Relaxed structures from a DFT study of TaCl5 adsorbed on bare TiN(100)

They can include metastable forms and reference structures, such as a clean host or a free molecule. Learned potentials proposed many of the starting structures, and made any amorphous part.

A slab (Cl5N52TaTi52), relaxed in rev-vdW-DF2 with the first 52 atoms held:
110
Lattice="10.7851 0 0 0 10.7851 0 0 0 27.0378" pbc="T T F"
N 0 0 5.007
Ti 2.074 0.415 5.007
N 4.148 0.829 5.007
Ti 6.222 1.245 5.007
N 8.297 1.659 5.007
Ti 10.37 2.074 5.007
N 1.659 2.489 5.007
Ti 3.733 2.904 5.007
N 5.807 3.319 5.007
Ti 7.881 3.733 5.007
N 9.955 4.148 5.007
Ti 1.245 4.563 5.007
N 3.319 4.978 5.007
Ti 5.393 5.393 5.007
N 7.466 5.807 5.007
Ti 9.54 6.222 5.007
N 0.829 6.637 5.007
Ti 2.904 7.052 5.007
N 4.978 7.466 5.007
Ti 7.052 7.881 5.007
N 9.126 8.297 5.007
Ti 0.415 8.711 5.007
N 2.489 9.126 5.007
Ti 4.563 9.54 5.007
N 6.637 9.955 5.007
Ti 8.711 10.37 5.007
Ti 0 0 7.122
N 2.074 0.415 7.122
Ti 4.148 0.829 7.122
N 6.222 1.245 7.122
Ti 8.297 1.659 7.122
N 10.37 2.074 7.122
Ti 1.659 2.489 7.122
N 3.733 2.904 7.122
Ti 5.807 3.319 7.122
N 7.881 3.733 7.122
Ti 9.955 4.148 7.122
N 1.245 4.563 7.122
Ti 3.319 4.978 7.122
N 5.393 5.393 7.122
Ti 7.466 5.807 7.122
N 9.54 6.222 7.122
Ti 0.829 6.637 7.122
N 2.904 7.052 7.122
Ti 4.978 7.466 7.122
N 7.052 7.881 7.122
Ti 9.126 8.297 7.122
N 0.415 8.711 7.122
Ti 2.489 9.126 7.122
N 4.563 9.54 7.122
Ti 6.637 9.955 7.122
N 8.711 10.37 7.122
N 0 0 9.245
Ti 2.07 0.42 9.224
N 4.147 0.832 9.25
Ti 6.219 1.264 9.225
N 8.294 1.663 9.249
Ti 10.364 2.07 9.224
N 1.663 2.491 9.249
Ti 3.751 2.936 9.231
Ti 7.85 3.751 9.231
N 9.953 4.147 9.25
Ti 1.264 4.566 9.225
Ti 9.521 6.219 9.225
N 0.832 6.638 9.25
Ti 2.936 7.034 9.231
Ti 7.034 7.85 9.231
N 9.122 8.294 9.249
Ti 0.42 8.715 9.224
N 2.491 9.122 9.249
Ti 4.566 9.521 9.225
N 6.638 9.953 9.25
Ti 8.715 10.364 9.224
N 5.803 3.329 9.276
N 3.329 4.982 9.275
N 7.456 5.803 9.276
N 4.982 7.456 9.276
Ti 5.393 5.392 9.455
Ti 0 0 11.241
Ti 4.137 0.82 11.233
Ti 8.312 1.652 11.236
Ti 1.652 2.473 11.236
Ti 9.965 4.136 11.233
Ti 0.82 6.649 11.233
Ti 9.133 8.312 11.236
Ti 2.473 9.133 11.236
Ti 6.649 9.965 11.233
N 6.229 1.212 11.332
N 3.715 2.878 11.343
N 7.907 3.715 11.343
N 1.213 4.556 11.332
N 9.572 6.229 11.332
N 2.878 7.07 11.343
N 7.07 7.907 11.343
N 4.556 9.572 11.332
N 2.071 0.414 11.386
N 10.371 2.071 11.386
Ti 5.816 3.266 11.391
Ti 3.266 4.969 11.391
Ti 7.519 5.816 11.391
Ti 4.969 7.519 11.391
N 0.414 8.714 11.386
N 8.714 10.371 11.386
N 5.392 5.393 11.52
Ta 5.392 5.392 13.663
Cl 5.867 3.009 13.849
Cl 3.009 4.918 13.849
Cl 7.776 5.867 13.849
Cl 4.918 7.776 13.849
Cl 5.392 5.393 16.049

A slab (Cl5N52TaTi52), relaxed in vdW-DF2 with the first 52 atoms held:
110
Lattice="11.0371 0 0 0 11.0371 0 0 0 27.6696" pbc="T T F"
N 0 0 5.124
Ti 2.122 0.424 5.124
N 4.245 0.849 5.124
Ti 6.367 1.274 5.124
N 8.491 1.698 5.124
Ti 10.613 2.122 5.124
N 1.698 2.547 5.124
Ti 3.821 2.972 5.124
N 5.943 3.396 5.124
Ti 8.065 3.821 5.124
N 10.188 4.245 5.124
Ti 1.274 4.67 5.124
N 3.396 5.094 5.124
Ti 5.519 5.519 5.124
N 7.641 5.943 5.124
Ti 9.763 6.367 5.124
N 0.849 6.792 5.124
Ti 2.972 7.217 5.124
N 5.094 7.641 5.124
Ti 7.217 8.065 5.124
N 9.339 8.491 5.124
Ti 0.424 8.915 5.124
N 2.547 9.339 5.124
Ti 4.67 9.763 5.124
N 6.792 10.188 5.124
Ti 8.915 10.613 5.124
Ti 0 0 7.288
N 2.122 0.424 7.288
Ti 4.245 0.849 7.288
N 6.367 1.274 7.288
Ti 8.491 1.698 7.288
N 10.613 2.122 7.288
Ti 1.698 2.547 7.288
N 3.821 2.972 7.288
Ti 5.943 3.396 7.288
N 8.065 3.821 7.288
Ti 10.188 4.245 7.288
N 1.274 4.67 7.288
Ti 3.396 5.094 7.288
N 5.519 5.519 7.288
Ti 7.641 5.943 7.288
N 9.763 6.367 7.288
Ti 0.849 6.792 7.288
N 2.972 7.217 7.288
Ti 5.094 7.641 7.288
N 7.217 8.065 7.288
Ti 9.339 8.491 7.288
N 0.424 8.915 7.288
Ti 2.547 9.339 7.288
N 4.67 9.763 7.288
Ti 6.792 10.188 7.288
N 8.915 10.613 7.288
Ti 2.116 0.432 9.434
Ti 6.364 1.302 9.446
Ti 10.605 2.116 9.434
Ti 1.302 4.673 9.446
Ti 9.735 6.364 9.446
Ti 0.432 8.921 9.434
Ti 4.673 9.735 9.446
Ti 8.921 10.605 9.434
N 0 0 9.467
N 4.244 0.85 9.475
N 8.487 1.704 9.473
N 1.704 2.55 9.473
Ti 3.846 3.017 9.458
N 5.937 3.411 9.507
Ti 8.02 3.846 9.458
N 10.187 4.244 9.475
N 3.411 5.1 9.507
N 7.626 5.937 9.507
N 0.85 6.793 9.475
Ti 3.017 7.191 9.458
N 5.1 7.626 9.507
Ti 7.191 8.02 9.458
N 9.334 8.487 9.473
N 2.55 9.334 9.473
N 6.793 10.187 9.475
Ti 5.519 5.518 9.752
Ti 0 0 11.507
Ti 4.226 0.826 11.496
Ti 8.517 1.694 11.5
Ti 1.694 2.519 11.5
Ti 10.211 4.226 11.496
Ti 0.826 6.812 11.496
Ti 9.343 8.517 11.5
Ti 2.519 9.343 11.5
Ti 6.812 10.211 11.496
N 2.117 0.421 11.637
N 6.377 1.238 11.589
N 10.616 2.117 11.637
N 3.8 2.94 11.603
N 8.097 3.8 11.603
N 1.238 4.66 11.589
N 9.799 6.377 11.589
N 2.94 7.237 11.603
N 7.237 8.097 11.603
N 0.421 8.92 11.637
N 4.66 9.799 11.589
N 8.92 10.616 11.637
Ti 5.953 3.308 11.677
Ti 3.308 5.084 11.677
Ti 7.729 5.954 11.677
Ti 5.083 7.729 11.677
N 5.518 5.519 11.875
Ta 5.518 5.518 14.043
Cl 6.005 3.077 14.202
Cl 3.077 5.032 14.202
Cl 7.96 6.005 14.202
Cl 5.032 7.96 14.202
Cl 5.518 5.519 16.469
